Relaxed structures from a DFT study of Fe on Ga's site in GaN (P63mc)

They can include metastable forms and reference structures, such as a clean host or a free molecule. Learned potentials proposed many of the starting structures, and made any amorphous part.

A periodic cell (FeGa149N150, net moment 5 μB), relaxed in HSE06:
300
Lattice="15.9242 0 0 -7.9621 13.7908 0 0 0 15.534" pbc="T T T"
Ga 3.19 1.839 -0.001
Ga 6.371 1.839 -0.001
Ga 9.552 1.839 -0.001
Ga 12.733 1.839 -0.001
Ga -1.596 4.601 -0.001
Ga 1.595 4.601 -0.001
Ga 7.961 4.597 -0.001
Ga -3.187 7.356 -0.001
Ga 3.186 7.356 -0.001
Ga 6.369 7.355 -0.001
Ga 9.553 7.355 -0.001
Ga -4.777 10.111 -0.001
Ga 4.776 10.111 -0.001
Ga -6.368 12.866 -0.001
Ga 6.367 12.866 -0.001
N -0.001 1.839 1.963
N 3.186 1.838 1.952
N 6.37 1.839 1.952
N 9.553 1.839 1.952
N 12.737 1.839 1.952
N -1.594 4.598 1.952
N 1.592 4.598 1.952
N 4.777 4.597 1.952
N 7.961 4.597 1.952
N 11.146 4.597 1.952
N -3.186 7.355 1.952
N -0.001 7.355 1.952
N 3.185 7.355 1.952
N 6.369 7.355 1.952
N 9.554 7.355 1.952
N -4.778 10.112 1.952
N -1.593 10.113 1.952
N 1.592 10.113 1.952
N 4.777 10.112 1.952
N 7.961 10.113 1.952
N -6.369 12.87 1.952
N -3.185 12.871 1.952
N -0.001 12.871 1.952
N 3.184 12.871 1.952
N 6.368 12.87 1.952
Ga 1.595 0.917 2.589
Ga 4.778 0.919 2.588
Ga 7.961 0.919 2.588
Ga 11.145 0.919 2.588
Ga 14.328 0.917 2.589
Ga -0.001 3.681 2.589
Ga 3.184 3.677 2.588
Ga 6.369 3.677 2.588
Ga 9.554 3.677 2.588
Ga 12.739 3.677 2.588
Ga -1.593 6.437 2.588
Ga 1.592 6.437 2.588
Ga 4.777 6.436 2.588
Ga 7.961 6.435 2.588
Ga 11.146 6.436 2.588
Ga -3.185 9.194 2.588
Ga -0.001 9.194 2.587
Ga 3.184 9.194 2.588
Ga 6.369 9.193 2.588
Ga 9.554 9.193 2.588
Ga -4.777 11.951 2.588
Ga -1.593 11.952 2.587
Ga 1.592 11.952 2.587
Ga 4.776 11.951 2.588
Ga 7.961 11.952 2.588
N 1.593 0.918 4.542
N 4.777 0.919 4.541
N 7.961 0.919 4.541
N 11.146 0.919 4.541
N 14.329 0.918 4.542
N -0.001 3.679 4.542
N 3.184 3.677 4.541
N 6.369 3.677 4.541
N 9.554 3.677 4.541
N 12.739 3.677 4.541
N -1.593 6.436 4.541
N 1.592 6.436 4.541
N 4.777 6.436 4.541
N 7.961 6.435 4.541
N 11.146 6.436 4.541
N -3.185 9.194 4.541
N -0.001 9.194 4.541
N 3.184 9.194 4.541
N 6.369 9.194 4.541
N 9.554 9.194 4.541
N -4.777 11.951 4.541
N -1.593 11.952 4.541
N 1.592 11.952 4.541
N 4.776 11.951 4.541
N 7.961 11.952 4.541
Ga -0.001 1.839 5.173
Ga 3.185 1.839 5.177
Ga 6.369 1.839 5.177
Ga 9.554 1.839 5.177
Ga 12.738 1.839 5.177
Ga -1.594 4.597 5.177
Ga 1.592 4.597 5.177
Ga 4.777 4.597 5.176
Ga 7.961 4.597 5.177
Ga 11.146 4.597 5.176
Ga -3.186 7.355 5.177
Ga -0.001 7.355 5.177
Ga 3.184 7.355 5.177
Ga 6.369 7.355 5.177
Ga 9.554 7.355 5.177
Ga -4.778 10.113 5.177
Ga -1.593 10.113 5.177
Ga 1.592 10.113 5.177
Ga 4.777 10.113 5.177
Ga 7.961 10.113 5.176
Ga -6.37 12.87 5.177
Ga -3.185 12.871 5.177
Ga -0.001 12.871 5.177
Ga 3.184 12.871 5.177
Ga 6.369 12.87 5.177
N -0.001 1.839 7.128
N 3.185 1.839 7.13
N 6.369 1.839 7.13
N 9.554 1.839 7.13
N 12.738 1.839 7.13
N -1.593 4.597 7.13
N 1.592 4.597 7.13
N 4.777 4.597 7.13
N 7.961 4.597 7.13
N 11.146 4.597 7.13
N -3.186 7.355 7.13
N -0.001 7.355 7.13
N 3.184 7.355 7.13
N 6.369 7.355 7.13
N 9.554 7.355 7.13
N -4.778 10.113 7.13
N -1.593 10.113 7.13
N 1.592 10.113 7.13
N 4.777 10.113 7.13
N 7.961 10.113 7.13
N -6.37 12.871 7.13
N -3.185 12.871 7.13
N -0.001 12.871 7.13
N 3.184 12.871 7.13
N 6.369 12.871 7.13
Ga 1.592 0.919 7.765
Ga 4.777 0.919 7.765
Ga 7.961 0.919 7.766
Ga 11.146 0.919 7.765
Ga 14.331 0.919 7.765
Ga -0.001 3.677 7.765
Ga 3.185 3.678 7.765
Ga 6.369 3.677 7.765
Ga 9.554 3.677 7.765
Ga 12.738 3.678 7.765
Ga -1.593 6.436 7.765
Ga 1.592 6.436 7.765
Ga 4.777 6.436 7.765
Ga 7.961 6.435 7.766
Ga 11.146 6.436 7.765
Ga -3.185 9.194 7.766
Ga -0.001 9.194 7.766
Ga 3.184 9.194 7.766
Ga 6.369 9.194 7.765
Ga 9.554 9.194 7.765
Ga -4.778 11.952 7.765
Ga -1.593 11.952 7.766
Ga 1.592 11.952 7.766
Ga 4.776 11.952 7.765
Ga 7.961 11.951 7.765
N 1.592 0.919 9.718
N 4.777 0.919 9.719
N 7.961 0.919 9.719
N 11.146 0.919 9.719
N 14.331 0.919 9.718
N -0.001 3.677 9.718
N 3.185 3.678 9.718
N 6.369 3.677 9.719
N 9.554 3.677 9.719
N 12.738 3.678 9.718
N -1.593 6.436 9.719
N 1.592 6.436 9.719
N 4.777 6.436 9.719
N 7.961 6.435 9.719
N 11.146 6.436 9.719
N -3.185 9.194 9.719
N -0.001 9.194 9.719
N 3.184 9.194 9.719
N 6.369 9.194 9.719
N 9.554 9.194 9.719
N -4.777 11.952 9.719
N -1.593 11.952 9.719
N 1.592 11.952 9.719
N 4.776 11.952 9.719
N 7.961 11.951 9.718
Ga -0.001 1.839 10.354
Ga 3.185 1.839 10.353
Ga 6.369 1.839 10.354
Ga 9.554 1.839 10.354
Ga 12.738 1.839 10.353
Ga -1.594 4.597 10.353
Ga 1.592 4.597 10.353
Ga 4.777 4.597 10.354
Ga 7.961 4.597 10.354
Ga 11.146 4.597 10.354
Ga -3.186 7.355 10.354
Ga -0.001 7.355 10.355
Ga 3.184 7.355 10.354
Ga 6.369 7.355 10.354
Ga 9.554 7.355 10.354
Ga -4.778 10.113 10.354
Ga -1.593 10.113 10.355
Ga 1.592 10.113 10.355
Ga 4.777 10.113 10.354
Ga 7.961 10.113 10.354
Ga -6.37 12.87 10.353
Ga -3.185 12.871 10.355
Ga -0.001 12.871 10.355
Ga 3.184 12.871 10.355
Ga 6.369 12.87 10.353
N -0.001 1.839 12.308
N 3.186 1.839 12.306
N 6.369 1.839 12.308
N 9.554 1.839 12.308
N 12.737 1.839 12.306
N -1.595 4.598 12.306
N 1.593 4.598 12.306
N 4.777 4.597 12.308
N 7.961 4.597 12.308
N 11.146 4.597 12.308
N -3.186 7.355 12.308
N -0.001 7.355 12.308
N 3.185 7.355 12.308
N 6.369 7.355 12.308
N 9.554 7.355 12.308
N -4.778 10.113 12.308
N -1.593 10.113 12.308
N 1.592 10.113 12.308
N 4.777 10.113 12.308
N 7.961 10.112 12.308
N -6.37 12.869 12.306
N -3.186 12.871 12.308
N -0.001 12.871 12.308
N 3.184 12.871 12.308
N 6.369 12.869 12.306
Ga 1.595 0.917 12.94
Ga 4.777 0.919 12.944
Ga 7.961 0.919 12.943
Ga 11.146 0.919 12.944
Ga 14.328 0.917 12.94
Ga -0.001 3.681 12.94
Ga 3.185 3.678 12.943
Ga 6.369 3.677 12.943
Ga 9.554 3.677 12.943
Ga 12.738 3.678 12.943
Ga -1.593 6.436 12.944
Ga 1.592 6.436 12.944
Ga 4.777 6.436 12.943
Ga 7.961 6.435 12.943
Ga 11.146 6.436 12.943
Ga -3.185 9.194 12.943
Ga -0.001 9.194 12.944
Ga 3.184 9.194 12.943
Ga 6.369 9.193 12.943
Ga 9.554 9.193 12.943
Ga -4.778 11.951 12.944
Ga -1.593 11.952 12.944
Ga 1.592 11.952 12.944
Ga 4.776 11.951 12.944
Ga 7.961 11.951 12.943
N 1.609 0.909 14.891
N 4.781 0.919 14.897
N 7.961 0.919 14.897
N 11.142 0.919 14.897
N 14.314 0.909 14.891
N -0.001 3.697 14.891
N 3.185 3.678 14.897
N 6.37 3.678 14.897
N 9.553 3.678 14.897
N 12.738 3.678 14.896
N -1.595 6.439 14.897
N 1.594 6.439 14.897
N 4.777 6.436 14.897
N 7.961 6.435 14.897
N 11.146 6.436 14.897
N -3.185 9.194 14.897
N -0.001 9.194 14.897
N 3.184 9.194 14.897
N 6.369 9.193 14.897
N 9.554 9.193 14.897
N -4.776 11.948 14.897
N 4.774 11.948 14.897
N -1.593 11.952 14.897
N 1.591 11.952 14.897
N 7.961 11.951 14.896
Fe -0.001 1.838 15.528
Ga 4.778 4.597 15.532
Ga 11.145 4.597 15.532
Ga -0.001 7.355 15.532
Ga -1.593 10.113 15.532
Ga 1.592 10.113 15.532
Ga 7.961 10.112 15.532
Ga -3.185 12.871 15.532
Ga -0.001 12.871 15.532
Ga 3.184 12.871 15.532

A periodic cell (FeGa149N150, charge -1, net moment 4 μB), relaxed in HSE06:
300
Lattice="15.9242 0 0 -7.9621 13.7908 0 0 0 15.534" pbc="T T T"
Ga 0 1.839 -0.001
Ga 12.738 1.839 -0.001
Ga 1.593 4.597 -0.001
Ga 4.778 4.597 -0.001
Ga -3.186 7.356 -0.001
Ga 0.001 7.354 0
Ga 3.185 7.355 -0.002
Ga 6.37 7.355 -0.001
Ga 1.594 10.112 0
Ga 4.777 10.113 -0.001
Ga -0.002 12.872 -0.001
Ga 6.369 12.871 -0.001
N -1.593 10.113 1.945
N -0.001 1.839 1.953
N 3.183 1.84 1.952
N 6.369 1.84 1.951
N 9.555 1.84 1.952
N 12.739 1.839 1.953
N -1.593 4.595 1.951
N 1.592 4.596 1.953
N 4.777 4.597 1.953
N 7.961 4.597 1.952
N 11.146 4.596 1.952
N -3.186 7.352 1.954
N 0 7.352 1.955
N 3.185 7.355 1.953
N 6.369 7.355 1.953
N 9.553 7.355 1.951
N -4.781 10.114 1.953
N 1.595 10.114 1.955
N 4.778 10.114 1.953
N 7.96 10.114 1.952
N -6.372 12.873 1.95
N -3.188 12.873 1.953
N 0.002 12.873 1.954
N 3.186 12.873 1.951
N 6.369 12.872 1.953
Ga 1.592 0.919 2.588
Ga 4.777 0.919 2.587
Ga 7.961 0.919 2.587
Ga 11.146 0.919 2.588
Ga 14.331 0.92 2.589
Ga -0.001 3.678 2.588
Ga 3.184 3.677 2.589
Ga 6.369 3.677 2.589
Ga 9.554 3.678 2.588
Ga 12.739 3.678 2.588
Ga -1.593 6.435 2.587
Ga 1.592 6.436 2.589
Ga 4.776 6.436 2.589
Ga 7.962 6.436 2.589
Ga 11.146 6.436 2.587
Ga -3.183 9.196 2.583
Ga -0.003 9.195 2.584
Ga 3.184 9.194 2.589
Ga 6.369 9.194 2.589
Ga 9.554 9.194 2.587
Ga -1.593 11.949 2.583
Ga -4.779 11.953 2.585
Ga 1.592 11.952 2.587
Ga 4.776 11.952 2.588
Ga 7.962 11.952 2.588
N 1.591 0.92 4.541
N 4.776 0.923 4.538
N 7.961 0.922 4.538
N 11.146 0.92 4.541
N 14.331 0.92 4.542
N -0.001 3.678 4.541
N 3.184 3.678 4.541
N 6.369 3.678 4.542
N 9.554 3.678 4.541
N 12.738 3.678 4.541
N -1.593 6.434 4.537
N 1.593 6.435 4.54
N 4.777 6.436 4.542
N 7.961 6.436 4.542
N 11.144 6.435 4.538
N -3.186 9.195 4.536
N -0.001 9.194 4.536
N 3.185 9.193 4.54
N 6.369 9.194 4.541
N 9.551 9.193 4.538
N -4.781 11.954 4.534
N -1.594 11.952 4.536
N 1.594 11.953 4.537
N 4.776 11.953 4.541
N 7.96 11.953 4.541
Ga -0.001 1.84 5.179
Ga 3.184 1.839 5.178
Ga 6.369 1.838 5.179
Ga 9.553 1.839 5.178
Ga 12.738 1.84 5.179
Ga -1.593 4.599 5.179
Ga 1.591 4.598 5.179
Ga 4.776 4.597 5.179
Ga 7.961 4.597 5.179
Ga 11.146 4.598 5.178
Ga -3.185 7.356 5.174
Ga -0.002 7.357 5.177
Ga 3.183 7.356 5.181
Ga 6.369 7.356 5.179
Ga 9.555 7.356 5.179
Ga -4.778 10.115 5.173
Ga -1.593 10.113 5.185
Ga 1.59 10.113 5.177
Ga 4.775 10.113 5.179
Ga 7.962 10.113 5.178
Ga -6.37 12.871 5.178
Ga -3.187 12.871 5.173
Ga -0.001 12.871 5.174
Ga 3.182 12.871 5.179
Ga 6.368 12.871 5.179
N -0.002 1.84 7.131
N 3.182 1.841 7.129
N 6.368 1.839 7.13
N 9.554 1.84 7.129
N 12.738 1.839 7.131
N -1.594 4.596 7.131
N 1.591 4.596 7.13
N 4.776 4.597 7.131
N 7.961 4.597 7.131
N 11.145 4.596 7.129
N -3.186 7.348 7.117
N -0.001 7.351 7.122
N 3.184 7.355 7.132
N 6.369 7.355 7.131
N 9.554 7.356 7.13
N -4.787 10.119 7.116
N -1.593 10.113 7.13
N 1.596 10.116 7.122
N 4.777 10.114 7.13
N 7.959 10.115 7.129
N -6.374 12.874 7.13
N -3.195 12.877 7.116
N 0.005 12.875 7.117
N 3.185 12.873 7.131
N 6.368 12.872 7.131
Ga 1.591 0.92 7.768
Ga 4.774 0.916 7.769
Ga 7.961 0.915 7.77
Ga 11.145 0.919 7.768
Ga 14.33 0.92 7.767
Ga -0.002 3.679 7.768
Ga 3.183 3.678 7.768
Ga 6.369 3.676 7.768
Ga 9.554 3.677 7.768
Ga 12.738 3.679 7.768
Ga -1.593 6.441 7.768
Ga 1.588 6.438 7.771
Ga 4.775 6.437 7.769
Ga 7.963 6.437 7.768
Ga 11.15 6.438 7.77
Ga -3.194 9.192 7.773
Ga 0.003 9.192 7.786
Ga 3.181 9.197 7.771
Ga 6.368 9.195 7.768
Ga 9.556 9.198 7.769
Ga 1.587 11.95 7.768
Ga -4.776 11.951 7.766
Ga -1.595 11.961 7.773
Ga 4.775 11.952 7.768
Ga 7.961 11.953 7.768
N 1.587 0.922 9.721
N 4.764 0.938 9.719
N 7.97 0.933 9.719
N 11.148 0.92 9.72
N 14.33 0.92 9.72
N -0.002 3.676 9.721
N 3.184 3.678 9.72
N 6.369 3.679 9.72
N 9.554 3.678 9.72
N 12.739 3.676 9.72
N -1.594 6.435 9.719
N 1.603 6.417 9.721
N 4.78 6.434 9.721
N 7.96 6.435 9.72
N 11.139 6.422 9.719
N 0.085 9.145 9.701
N -3.27 9.159 9.681
N 3.207 9.194 9.721
N 6.369 9.194 9.72
N 9.531 9.196 9.719
N -4.785 11.956 9.718
N -1.605 12.043 9.681
N 1.592 11.953 9.719
N 4.777 11.954 9.721
N 7.957 11.955 9.721
Ga -3.191 7.374 10.346
Ga -4.778 10.106 10.349
Fe -1.587 10.11 10.343
Ga -3.179 12.875 10.349
Ga -0.019 12.867 10.346
Ga -0.003 1.84 10.356
Ga 3.181 1.842 10.356
Ga 6.368 1.835 10.351
Ga 9.554 1.84 10.356
Ga 12.738 1.84 10.356
Ga -1.595 4.604 10.354
Ga 1.593 4.593 10.357
Ga 4.776 4.596 10.354
Ga 7.962 4.597 10.354
Ga 11.145 4.597 10.356
Ga 0.008 7.359 10.352
Ga 3.183 7.356 10.352
Ga 6.37 7.356 10.354
Ga 9.557 7.358 10.351
Ga 1.593 10.103 10.352
Ga 4.781 10.114 10.357
Ga 7.957 10.115 10.356
Ga -6.369 12.871 10.354
Ga 3.177 12.869 10.354
Ga 6.367 12.873 10.356
N -0.001 1.839 12.31
N 3.183 1.839 12.311
N 6.369 1.839 12.308
N 9.555 1.84 12.31
N 12.739 1.839 12.31
N -1.593 4.596 12.31
N 1.593 4.593 12.312
N 4.777 4.596 12.309
N 7.962 4.597 12.309
N 11.146 4.595 12.31
N 0.005 7.348 12.313
N -3.187 7.352 12.307
N 3.187 7.354 12.309
N 6.37 7.355 12.309
N 9.554 7.355 12.308
N -4.779 10.112 12.31
N 1.601 10.112 12.313
N 4.781 10.114 12.312
N 7.961 10.114 12.311
N -6.371 12.872 12.31
N -3.185 12.873 12.31
N 0.001 12.874 12.307
N 3.185 12.872 12.31
N 6.369 12.872 12.31
N -1.583 10.107 12.403
Ga 1.592 0.918 12.943
Ga 4.778 0.914 12.941
Ga 7.961 0.914 12.94
Ga 11.145 0.918 12.943
Ga 14.331 0.92 12.944
Ga -0.001 3.679 12.943
Ga 3.185 3.676 12.945
Ga 6.37 3.675 12.942
Ga 9.555 3.677 12.944
Ga 12.739 3.679 12.943
Ga -1.592 6.442 12.939
Ga 1.591 6.435 12.943
Ga 4.777 6.436 12.943
Ga 7.964 6.437 12.942
Ga 11.151 6.439 12.94
Ga -3.169 9.199 12.94
Ga -0.004 9.196 12.949
Ga 3.184 9.195 12.943
Ga 6.371 9.194 12.945
Ga 9.559 9.196 12.941
Ga -4.772 11.949 12.938
Ga -1.589 11.935 12.94
Ga 1.587 11.948 12.939
Ga 4.775 11.952 12.943
Ga 7.963 11.952 12.943
N 1.591 0.92 14.898
N 4.776 0.922 14.898
N 7.963 0.922 14.897
N 11.147 0.92 14.898
N 14.331 0.92 14.899
N 0 3.677 14.898
N 3.185 3.677 14.899
N 6.37 3.678 14.897
N 9.554 3.678 14.898
N 12.739 3.677 14.898
N -1.593 6.435 14.898
N 1.595 6.432 14.899
N 4.778 6.435 14.898
N 7.961 6.435 14.897
N 11.145 6.434 14.897
N -3.195 9.188 14.91
N 0.012 9.187 14.914
N 3.189 9.193 14.899
N 6.37 9.193 14.899
N 9.551 9.194 14.898
N -4.779 11.953 14.898
N -1.593 11.963 14.91
N 1.593 11.952 14.898
N 4.777 11.952 14.898
N 7.961 11.953 14.898
Ga 3.185 1.838 15.532
Ga 6.369 1.838 15.53
Ga 9.553 1.839 15.531
Ga -1.593 4.599 15.531
Ga 7.962 4.597 15.532
Ga 11.146 4.598 15.531
Ga 9.555 7.356 15.53
Ga -4.777 10.112 15.532
Ga -1.592 10.113 15.515
Ga 7.962 10.113 15.532
Ga -6.369 12.871 15.53
Ga -3.184 12.872 15.532
Ga 3.183 12.871 15.531

A periodic cell (FeGa149N150, net moment 5 μB), relaxed in DD-r2SCAN (18.4% exact exchange):
300
Lattice="15.8551 0 0 -7.9275 13.7309 0 0 0 15.4707" pbc="T T T"
Ga 3.177 1.831 0
Ga 6.344 1.831 0
Ga 9.51 1.831 0
Ga 12.677 1.831 0
Ga -1.59 4.582 0
Ga 1.588 4.582 0
Ga 4.757 4.578 -0.001
Ga 7.927 4.578 -0.001
Ga 11.097 4.578 -0.001
Ga -3.173 7.325 0
Ga -0.001 7.324 -0.001
Ga 3.172 7.325 0
Ga 6.342 7.323 -0.001
Ga 9.512 7.323 -0.001
Ga -4.757 10.067 0
Ga -1.586 10.069 -0.001
Ga 1.585 10.069 -0.001
Ga 4.755 10.067 0
Ga 7.927 10.068 -0.001
Ga -6.34 12.81 0
Ga -3.171 12.815 -0.001
Ga -0.001 12.815 -0.001
Ga 3.17 12.815 -0.001
Ga 6.338 12.81 0
N 3.172 1.831 1.944
N 6.342 1.831 1.945
N 9.512 1.831 1.945
N 12.682 1.831 1.944
N -1.587 4.578 1.944
N 1.585 4.578 1.944
N 4.756 4.577 1.944
N 7.927 4.577 1.944
N 11.098 4.577 1.944
N -3.172 7.324 1.945
N -0.001 7.323 1.944
N 3.171 7.324 1.945
N 6.342 7.323 1.944
N 9.512 7.323 1.944
N -4.757 10.069 1.945
N -1.586 10.069 1.944
N 1.585 10.069 1.944
N 4.756 10.069 1.945
N 7.927 10.069 1.944
N -6.342 12.814 1.944
N -3.172 12.816 1.944
N -0.001 12.816 1.944
N 3.17 12.816 1.944
N 6.341 12.814 1.944
N -0.001 1.831 1.958
Ga 1.588 0.914 2.58
Ga 4.757 0.915 2.578
Ga 7.927 0.915 2.578
Ga 11.097 0.915 2.578
Ga 14.266 0.914 2.58
Ga -0.001 3.665 2.58
Ga 3.17 3.662 2.578
Ga 6.342 3.662 2.578
Ga 9.512 3.662 2.578
Ga 12.683 3.662 2.578
Ga -1.587 6.409 2.578
Ga 1.585 6.409 2.578
Ga 4.756 6.408 2.578
Ga 7.927 6.408 2.578
Ga 11.098 6.408 2.578
Ga -3.172 9.154 2.578
Ga -0.001 9.154 2.578
Ga 3.17 9.154 2.578
Ga 6.341 9.154 2.578
Ga 9.512 9.154 2.578
Ga -4.756 11.899 2.578
Ga -1.586 11.9 2.578
Ga 1.585 11.9 2.578
Ga 4.755 11.899 2.578
Ga 7.927 11.9 2.578
N 1.587 0.914 4.525
N 4.756 0.915 4.523
N 7.927 0.915 4.523
N 11.097 0.915 4.523
N 14.267 0.914 4.525
N -0.001 3.664 4.525
N 3.17 3.662 4.523
N 6.341 3.662 4.523
N 9.512 3.662 4.523
N 12.683 3.662 4.523
N -1.586 6.408 4.523
N 1.585 6.408 4.523
N 4.756 6.408 4.523
N 7.927 6.408 4.523
N 11.098 6.408 4.523
N -3.172 9.154 4.523
N -0.001 9.154 4.523
N 3.17 9.154 4.523
N 6.341 9.154 4.523
N 9.512 9.154 4.523
N -4.757 11.9 4.523
N -1.586 11.9 4.523
N 1.585 11.9 4.522
N 4.755 11.9 4.523
N 7.927 11.9 4.523
Ga -0.001 1.831 5.153
Ga 3.171 1.831 5.157
Ga 6.342 1.831 5.156
Ga 9.512 1.831 5.156
Ga 12.682 1.831 5.157
Ga -1.587 4.578 5.157
Ga 1.585 4.578 5.157
Ga 4.756 4.577 5.156
Ga 7.927 4.577 5.156
Ga 11.098 4.577 5.156
Ga -3.172 7.323 5.156
Ga -0.001 7.324 5.156
Ga 3.171 7.323 5.156
Ga 6.341 7.323 5.156
Ga 9.512 7.323 5.156
Ga -4.757 10.069 5.156
Ga -1.586 10.069 5.156
Ga 1.585 10.069 5.156
Ga 4.756 10.069 5.156
Ga 7.927 10.069 5.156
Ga -6.342 12.815 5.157
Ga -3.171 12.815 5.156
Ga -0.001 12.815 5.156
Ga 3.17 12.815 5.156
Ga 6.341 12.815 5.157
N -0.001 1.831 7.1
N 3.171 1.831 7.102
N 6.342 1.831 7.101
N 9.512 1.831 7.101
N 12.683 1.831 7.102
N -1.586 4.577 7.102
N 1.585 4.577 7.102
N 4.756 4.577 7.101
N 7.927 4.577 7.101
N 11.098 4.577 7.101
N -3.172 7.323 7.101
N -0.001 7.323 7.101
N 3.171 7.323 7.101
N 6.341 7.323 7.101
N 9.512 7.323 7.101
N -4.757 10.069 7.101
N -1.586 10.069 7.101
N 1.585 10.069 7.101
N 4.756 10.069 7.101
N 7.927 10.069 7.101
N -6.343 12.815 7.102
N -3.171 12.815 7.101
N -0.001 12.816 7.101
N 3.17 12.815 7.101
N 6.341 12.815 7.102
Ga 1.585 0.916 7.734
Ga 4.756 0.915 7.734
Ga 7.927 0.915 7.735
Ga 11.098 0.915 7.734
Ga 14.269 0.916 7.734
Ga -0.001 3.661 7.734
Ga 3.171 3.662 7.734
Ga 6.341 3.662 7.734
Ga 9.512 3.662 7.734
Ga 12.683 3.662 7.734
Ga -1.586 6.408 7.734
Ga 1.585 6.408 7.734
Ga 4.756 6.408 7.734
Ga 7.927 6.408 7.735
Ga 11.098 6.408 7.734
Ga -3.172 9.154 7.735
Ga -0.001 9.154 7.735
Ga 3.17 9.154 7.735
Ga 6.341 9.154 7.734
Ga 9.512 9.154 7.734
Ga -4.757 11.9 7.734
Ga -1.586 11.9 7.735
Ga 1.585 11.9 7.735
Ga 4.755 11.9 7.734
Ga 7.927 11.9 7.734
N 1.585 0.915 9.679
N 4.756 0.915 9.679
N 7.927 0.915 9.679
N 11.097 0.915 9.679
N 14.269 0.915 9.679
N -0.001 3.662 9.679
N 3.171 3.662 9.679
N 6.341 3.662 9.679
N 9.512 3.662 9.679
N 12.683 3.662 9.679
N -1.586 6.408 9.679
N 1.585 6.408 9.679
N 4.756 6.408 9.679
N 7.927 6.408 9.679
N 11.098 6.408 9.679
N -3.172 9.154 9.679
N -0.001 9.154 9.68
N 3.17 9.154 9.679
N 6.341 9.154 9.679
N 9.512 9.154 9.679
N -4.757 11.9 9.679
N -1.586 11.9 9.68
N 1.585 11.9 9.68
N 4.755 11.9 9.679
N 7.927 11.9 9.679
Ga -0.001 1.831 10.313
Ga 3.171 1.831 10.311
Ga 6.342 1.831 10.313
Ga 9.512 1.831 10.313
Ga 12.683 1.831 10.311
Ga -1.587 4.578 10.311
Ga 1.586 4.578 10.311
Ga 4.756 4.577 10.313
Ga 7.927 4.577 10.313
Ga 11.098 4.577 10.313
Ga -3.172 7.323 10.313
Ga -0.001 7.323 10.313
Ga 3.171 7.323 10.313
Ga 6.341 7.323 10.313
Ga 9.512 7.323 10.313
Ga -4.757 10.069 10.313
Ga -1.586 10.069 10.313
Ga 1.585 10.069 10.313
Ga 4.756 10.069 10.313
Ga 7.927 10.069 10.313
Ga -6.343 12.815 10.311
Ga -3.172 12.816 10.313
Ga -0.001 12.816 10.313
Ga 3.17 12.816 10.313
Ga 6.341 12.815 10.311
N -0.001 1.831 12.259
N 3.172 1.832 12.256
N 6.342 1.831 12.257
N 9.512 1.831 12.257
N 12.682 1.832 12.256
N -1.588 4.578 12.256
N 1.587 4.578 12.256
N 4.756 4.577 12.258
N 7.927 4.577 12.258
N 11.097 4.577 12.258
N -3.172 7.323 12.257
N -0.001 7.323 12.258
N 3.171 7.323 12.257
N 6.341 7.323 12.258
N 9.512 7.323 12.258
N -4.757 10.069 12.257
N -1.586 10.069 12.258
N 1.585 10.069 12.258
N 4.756 10.069 12.257
N 7.927 10.069 12.258
N -6.343 12.813 12.256
N -3.172 12.816 12.258
N -0.001 12.816 12.258
N 3.17 12.816 12.258
N 6.341 12.813 12.256
Ga 1.589 0.913 12.887
Ga 4.757 0.916 12.891
Ga 7.927 0.916 12.891
Ga 11.097 0.916 12.891
Ga 14.265 0.913 12.887
Ga -0.001 3.666 12.887
Ga 3.171 3.662 12.891
Ga 6.342 3.662 12.891
Ga 9.512 3.662 12.891
Ga 12.683 3.662 12.891
Ga -1.587 6.408 12.891
Ga 1.585 6.408 12.891
Ga 4.756 6.408 12.891
Ga 7.927 6.408 12.891
Ga 11.098 6.408 12.891
Ga -3.172 9.154 12.891
Ga -0.001 9.154 12.891
Ga 3.17 9.154 12.891
Ga 6.341 9.154 12.891
Ga 9.512 9.154 12.891
Ga -4.757 11.9 12.891
Ga -1.586 11.9 12.891
Ga 1.585 11.9 12.891
Ga 4.756 11.9 12.891
Ga 7.927 11.9 12.891
N 1.605 0.904 14.829
N 4.761 0.915 14.836
N 7.927 0.915 14.836
N 11.093 0.915 14.836
N 14.249 0.904 14.829
N -0.001 3.685 14.829
N 3.171 3.662 14.836
N 6.342 3.662 14.836
N 9.512 3.662 14.836
N 12.683 3.662 14.836
N -1.589 6.413 14.836
N 1.587 6.413 14.836
N 4.756 6.408 14.836
N 7.927 6.408 14.836
N 11.097 6.408 14.836
N -3.171 9.154 14.836
N -0.001 9.155 14.836
N 3.17 9.154 14.836
N 6.341 9.153 14.836
N 9.512 9.153 14.836
N -4.754 11.896 14.836
N -1.586 11.9 14.836
N 1.584 11.9 14.836
N 4.753 11.896 14.836
N 7.927 11.899 14.836
Fe -0.001 1.831 15.464
